Relaxed structures from a DFT study of CH3CHCH adsorbed on Al-terminated Al3Ti(110)

They can include metastable forms and reference structures, such as a clean host or a free molecule. Learned potentials proposed many of the starting structures, and made any amorphous part.

A slab (Al66C3H5Ti18), relaxed in rev-vdW-DF2 with the first 48 atoms held:
92
Lattice="10.842 0 0 -2.7105 12.9145 0 0 0 25" pbc="T T F"
Al 1.355 2.152 6
Al 4.066 2.152 6
Al 6.776 2.152 6
Al 9.487 2.152 6
Al -1.355 6.457 6
Al 1.355 6.457 6
Al 4.066 6.457 6
Al 6.776 6.457 6
Al -1.355 10.762 6
Al 1.355 10.762 6
Al 4.066 10.762 6
Al 6.776 10.762 6
Al 0 0 7.355
Ti 2.711 0 7.355
Al 5.421 0 7.355
Ti 8.132 0 7.355
Ti 0 4.305 7.355
Al 2.71 4.305 7.355
Ti 5.421 4.305 7.355
Al 8.132 4.305 7.355
Al 0 8.61 7.355
Ti 2.711 8.61 7.355
Al 5.421 8.61 7.355
Ti 8.131 8.61 7.355
Al 1.355 2.152 8.71
Al 4.066 2.152 8.71
Al 6.776 2.152 8.71
Al 9.487 2.152 8.71
Al -1.355 6.457 8.71
Al 1.355 6.457 8.71
Al 4.066 6.457 8.71
Al 6.776 6.457 8.71
Al -1.355 10.762 8.71
Al 1.355 10.762 8.71
Al 4.066 10.762 8.71
Al 6.776 10.762 8.71
Ti 0 0 10.066
Al 2.711 0 10.066
Ti 5.421 0 10.066
Al 8.132 0 10.066
Al 0 4.305 10.066
Ti 2.71 4.305 10.066
Al 5.421 4.305 10.066
Ti 8.132 4.305 10.066
Ti 0 8.61 10.066
Al 2.711 8.61 10.066
Ti 5.421 8.61 10.066
Al 8.131 8.61 10.066
Al 9.49 2.15 11.407
Al 1.361 2.154 11.401
Al 4.068 2.154 11.406
Al 6.781 2.155 11.411
Al -1.356 6.457 11.407
Al 1.356 6.457 11.405
Al 4.064 6.455 11.406
Al 6.777 6.454 11.405
Al 1.346 10.755 11.397
Al 4.063 10.761 11.406
Al 6.779 10.76 11.404
Al -1.345 10.768 11.456
Ti 2.726 0.033 12.746
Ti 8.138 0.002 12.777
Ti 0.003 4.31 12.787
Ti 5.424 4.304 12.784
Ti 2.714 8.605 12.768
Ti 8.121 8.598 12.768
Al -0.001 8.618 12.893
Al 5.425 0.007 12.982
Al 2.713 4.306 12.96
Al 8.135 4.306 12.965
Al 5.419 8.598 12.952
Al -2.694 12.889 12.973
Al 4.088 10.759 14.05
Al 1.358 2.153 14.053
Al 4.072 2.161 14.059
Al 6.786 2.158 14.067
Al 9.492 2.151 14.06
Al -1.357 6.469 14.062
Al 1.356 6.462 14.056
Al 4.064 6.462 14.059
Al 6.778 6.46 14.058
Al 1.418 10.726 14.076
Al 6.752 10.753 14.056
Al -1.431 10.675 14.168
C -0.117 11.126 15.622
H -0.079 12.186 15.926
H 0.703 9.211 16.125
C 0.74 10.293 16.322
H 2.605 10.234 17.413
C 1.617 10.717 17.459
H 1.753 11.808 17.483
H 1.158 10.409 18.416

A slab (Al66C3H5Ti18), relaxed in rev-vdW-DF2 with the first 48 atoms held:
92
Lattice="10.842 0 0 -2.7105 12.9145 0 0 0 25" pbc="T T F"
Al 1.355 2.152 6
Al 4.066 2.152 6
Al 6.776 2.152 6
Al 9.487 2.152 6
Al -1.355 6.457 6
Al 1.355 6.457 6
Al 4.066 6.457 6
Al 6.776 6.457 6
Al -1.355 10.762 6
Al 1.355 10.762 6
Al 4.066 10.762 6
Al 6.776 10.762 6
Al 0 0 7.355
Ti 2.711 0 7.355
Al 5.421 0 7.355
Ti 8.132 0 7.355
Ti 0 4.305 7.355
Al 2.71 4.305 7.355
Ti 5.421 4.305 7.355
Al 8.132 4.305 7.355
Al 0 8.61 7.355
Ti 2.711 8.61 7.355
Al 5.421 8.61 7.355
Ti 8.131 8.61 7.355
Al 1.355 2.152 8.71
Al 4.066 2.152 8.71
Al 6.776 2.152 8.71
Al 9.487 2.152 8.71
Al -1.355 6.457 8.71
Al 1.355 6.457 8.71
Al 4.066 6.457 8.71
Al 6.776 6.457 8.71
Al -1.355 10.762 8.71
Al 1.355 10.762 8.71
Al 4.066 10.762 8.71
Al 6.776 10.762 8.71
Ti 0 0 10.066
Al 2.711 0 10.066
Ti 5.421 0 10.066
Al 8.132 0 10.066
Al 0 4.305 10.066
Ti 2.71 4.305 10.066
Al 5.421 4.305 10.066
Ti 8.132 4.305 10.066
Ti 0 8.61 10.066
Al 2.711 8.61 10.066
Ti 5.421 8.61 10.066
Al 8.131 8.61 10.066
Al 1.353 2.15 11.406
Al 4.066 2.149 11.405
Al 6.776 2.152 11.407
Al 9.488 2.152 11.405
Al 9.478 6.45 11.397
Al 1.352 6.456 11.406
Al 4.069 6.455 11.404
Al -1.353 10.764 11.406
Al 1.36 10.764 11.411
Al 4.069 10.759 11.407
Al 6.782 10.764 11.401
Al 6.787 6.463 11.456
Ti 8.146 8.643 12.746
Ti 2.714 -0.001 12.784
Ti 8.135 0.005 12.787
Ti 0.004 4.3 12.768
Ti 5.411 4.293 12.768
Ti 2.717 8.612 12.777
Al 8.13 4.313 12.894
Al 0.003 0.001 12.96
Al 5.425 0.001 12.965
Al 2.708 4.293 12.952
Al 0.004 8.616 12.982
Al 5.438 8.584 12.973
Al 1.377 6.455 14.05
Al 1.353 2.157 14.059
Al 4.068 2.155 14.058
Al 6.775 2.164 14.062
Al 9.487 2.157 14.056
Al -1.292 6.421 14.076
Al 4.042 6.448 14.056
Al -1.349 10.771 14.059
Al 1.365 10.768 14.067
Al 4.07 10.761 14.06
Al 6.779 10.763 14.053
Al 6.701 6.37 14.168
C 8.015 6.823 15.621
H 8.053 7.884 15.922
H 8.835 4.909 16.128
C 8.872 5.991 16.322
H -0.105 5.935 17.416
C -1.093 6.419 17.459
H -0.957 7.51 17.479
H 9.289 6.115 18.416

A slab (Al66C3H5Ti18), relaxed in rev-vdW-DF2 with the first 48 atoms held:
92
Lattice="10.842 0 0 -2.7105 12.9145 0 0 0 25" pbc="T T F"
Al 1.355 2.152 6
Al 4.066 2.152 6
Al 6.776 2.152 6
Al 9.487 2.152 6
Al -1.355 6.457 6
Al 1.355 6.457 6
Al 4.066 6.457 6
Al 6.776 6.457 6
Al -1.355 10.762 6
Al 1.355 10.762 6
Al 4.066 10.762 6
Al 6.776 10.762 6
Al 0 0 7.355
Ti 2.711 0 7.355
Al 5.421 0 7.355
Ti 8.132 0 7.355
Ti 0 4.305 7.355
Al 2.71 4.305 7.355
Ti 5.421 4.305 7.355
Al 8.132 4.305 7.355
Al 0 8.61 7.355
Ti 2.711 8.61 7.355
Al 5.421 8.61 7.355
Ti 8.131 8.61 7.355
Al 1.355 2.152 8.71
Al 4.066 2.152 8.71
Al 6.776 2.152 8.71
Al 9.487 2.152 8.71
Al -1.355 6.457 8.71
Al 1.355 6.457 8.71
Al 4.066 6.457 8.71
Al 6.776 6.457 8.71
Al -1.355 10.762 8.71
Al 1.355 10.762 8.71
Al 4.066 10.762 8.71
Al 6.776 10.762 8.71
Ti 0 0 10.066
Al 2.711 0 10.066
Ti 5.421 0 10.066
Al 8.132 0 10.066
Al 0 4.305 10.066
Ti 2.71 4.305 10.066
Al 5.421 4.305 10.066
Ti 8.132 4.305 10.066
Ti 0 8.61 10.066
Al 2.711 8.61 10.066
Ti 5.421 8.61 10.066
Al 8.131 8.61 10.066
Al 1.351 2.148 11.411
Al 4.073 2.148 11.409
Al 6.783 2.152 11.404
Al 9.488 2.153 11.403
Al -1.355 6.454 11.403
Al 1.358 6.456 11.405
Al 4.067 6.46 11.406
Al 6.778 6.46 11.408
Al -1.361 10.765 11.401
Al 1.355 10.761 11.4
Al 4.071 10.778 11.428
Al 6.77 10.761 11.413
Ti 2.718 0.015 12.771
Ti 0.007 4.307 12.779
Ti 5.426 4.315 12.785
Ti 2.708 8.607 12.776
Ti 8.144 8.601 12.765
Al 0.018 0.01 12.946
Al 5.404 0.014 12.909
Al 5.429 8.612 12.919
Ti 5.423 12.88 12.921
Al 2.716 4.316 12.963
Al 8.138 4.322 12.953
Al 0.005 8.602 12.955
Al 6.762 2.203 14.049
Al 9.513 2.201 14.044
Al -1.293 10.787 14.043
Al 1.368 2.175 14.068
Al 4.069 2.166 14.063
Al -1.35 6.466 14.057
Al 1.36 6.464 14.061
Al 4.068 6.461 14.061
Al 6.785 6.464 14.062
Al 3.926 10.668 14.073
Al 6.945 10.656 14.089
Al 1.316 10.78 14.051
C 5.364 11.691 15.002
H 5.445 12.826 14.972
C 6.099 11.178 16.099
H 5.848 10.177 16.474
H 7.364 12.894 16.473
C 6.925 12.039 17.012
H 7.738 11.468 17.483
H 6.297 12.446 17.825

A slab (Al66C3H5Ti18), relaxed in rev-vdW-DF2 with the first 48 atoms held:
92
Lattice="10.842 0 0 -2.7105 12.9145 0 0 0 25" pbc="T T F"
Al 1.355 2.152 6
Al 4.066 2.152 6
Al 6.776 2.152 6
Al 9.487 2.152 6
Al -1.355 6.457 6
Al 1.355 6.457 6
Al 4.066 6.457 6
Al 6.776 6.457 6
Al -1.355 10.762 6
Al 1.355 10.762 6
Al 4.066 10.762 6
Al 6.776 10.762 6
Al 0 0 7.355
Ti 2.711 0 7.355
Al 5.421 0 7.355
Ti 8.132 0 7.355
Ti 0 4.305 7.355
Al 2.71 4.305 7.355
Ti 5.421 4.305 7.355
Al 8.132 4.305 7.355
Al 0 8.61 7.355
Ti 2.711 8.61 7.355
Al 5.421 8.61 7.355
Ti 8.131 8.61 7.355
Al 1.355 2.152 8.71
Al 4.066 2.152 8.71
Al 6.776 2.152 8.71
Al 9.487 2.152 8.71
Al -1.355 6.457 8.71
Al 1.355 6.457 8.71
Al 4.066 6.457 8.71
Al 6.776 6.457 8.71
Al -1.355 10.762 8.71
Al 1.355 10.762 8.71
Al 4.066 10.762 8.71
Al 6.776 10.762 8.71
Ti 0 0 10.066
Al 2.711 0 10.066
Ti 5.421 0 10.066
Al 8.132 0 10.066
Al 0 4.305 10.066
Ti 2.71 4.305 10.066
Al 5.421 4.305 10.066
Ti 8.132 4.305 10.066
Ti 0 8.61 10.066
Al 2.711 8.61 10.066
Ti 5.421 8.61 10.066
Al 8.131 8.61 10.066
Al 1.359 2.151 11.412
Al 4.075 2.15 11.404
Al 9.486 2.15 11.404
Al -1.353 6.458 11.411
Al 1.351 6.46 11.412
Al 4.064 6.462 11.4
Al 6.776 6.46 11.404
Al -1.351 10.761 11.407
Al 1.357 10.762 11.404
Al 4.072 10.759 11.404
Al 6.779 10.761 11.404
Al 6.766 2.146 11.454
Ti 5.418 4.349 12.723
Ti 0 4.301 12.784
Ti 2.712 8.622 12.785
Ti 8.135 8.611 12.785
Ti 0 12.91 12.768
Ti 5.436 12.903 12.761
Al -2.704 12.903 12.948
Al 2.72 12.911 12.884
Al 2.721 4.307 12.989
Al 8.117 4.294 12.996
Al 0.003 8.61 12.966
Al 5.423 8.617 12.961
Al 1.353 2.137 14.062
Al 4.039 2.119 14.087
Al 9.502 2.134 14.053
Al -1.351 6.456 14.063
Al 1.354 6.461 14.067
Al 4.065 6.471 14.051
Al 6.775 6.46 14.057
Al -1.346 10.767 14.059
Al 1.358 10.773 14.057
Al 4.07 10.787 14.06
Al 6.78 10.766 14.056
Al 6.812 2.103 14.169
C 5.523 1.91 15.732
H 4.861 3.919 15.988
H 5.463 0.905 16.186
C 4.81 2.89 16.377
H 2.974 3.11 17.473
C 3.992 2.709 17.612
H 3.922 1.654 17.908
H 4.436 3.281 18.445

A slab (Al66C3H5Ti18), relaxed in rev-vdW-DF2 with the first 48 atoms held:
92
Lattice="10.842 0 0 -2.7105 12.9145 0 0 0 25" pbc="T T F"
Al 1.355 2.152 6
Al 4.066 2.152 6
Al 6.776 2.152 6
Al 9.487 2.152 6
Al -1.355 6.457 6
Al 1.355 6.457 6
Al 4.066 6.457 6
Al 6.776 6.457 6
Al -1.355 10.762 6
Al 1.355 10.762 6
Al 4.066 10.762 6
Al 6.776 10.762 6
Al 0 0 7.355
Ti 2.711 0 7.355
Al 5.421 0 7.355
Ti 8.132 0 7.355
Ti 0 4.305 7.355
Al 2.71 4.305 7.355
Ti 5.421 4.305 7.355
Al 8.132 4.305 7.355
Al 0 8.61 7.355
Ti 2.711 8.61 7.355
Al 5.421 8.61 7.355
Ti 8.131 8.61 7.355
Al 1.355 2.152 8.71
Al 4.066 2.152 8.71
Al 6.776 2.152 8.71
Al 9.487 2.152 8.71
Al -1.355 6.457 8.71
Al 1.355 6.457 8.71
Al 4.066 6.457 8.71
Al 6.776 6.457 8.71
Al -1.355 10.762 8.71
Al 1.355 10.762 8.71
Al 4.066 10.762 8.71
Al 6.776 10.762 8.71
Ti 0 0 10.066
Al 2.711 0 10.066
Ti 5.421 0 10.066
Al 8.132 0 10.066
Al 0 4.305 10.066
Ti 2.71 4.305 10.066
Al 5.421 4.305 10.066
Ti 8.132 4.305 10.066
Ti 0 8.61 10.066
Al 2.711 8.61 10.066
Ti 5.421 8.61 10.066
Al 8.131 8.61 10.066
Al 9.495 2.146 11.393
Al 1.37 2.157 11.411
Al 4.076 2.162 11.394
Al 6.771 2.16 11.449
Al 6.763 6.436 11.42
Al 1.346 6.457 11.41
Al 4.056 6.467 11.365
Al 9.468 6.453 11.403
Al -1.357 10.762 11.411
Al 1.35 10.772 11.406
Al 4.064 10.765 11.408
Al 6.777 10.759 11.408
Ti 2.715 0.018 12.791
Ti -0.01 4.313 12.763
Al 8.159 4.252 12.821
Ti 2.674 8.635 12.775
Ti 8.104 8.583 12.809
Ti 5.433 12.911 12.779
Al 5.42 0.02 12.934
Al 2.67 4.351 12.915
Ti 5.402 4.27 12.985
Al -0.035 8.622 12.973
Al 5.394 8.598 12.993
Al -2.702 12.907 12.965
Al 3.978 2.19 14.018
Al 9.552 2.163 14.05
Al 9.443 6.441 14.047
Al 3.933 6.541 13.97
Al 1.338 2.177 14.065
Al 6.708 6.344 14.067
Al 1.285 6.479 14.066
Al -1.371 10.765 14.068
Al 1.337 10.778 14.06
Al 4.056 10.765 14.06
Al 6.762 10.758 14.064
Al 6.943 1.991 14.156
C 5.589 3.174 15
C 5.989 4.562 15.396
H 7.058 4.579 15.689
H 5.004 2.709 15.836
H 4.067 5.129 16.278
C 5.144 5.162 16.522
H 5.407 6.207 16.752
H 5.286 4.578 17.45
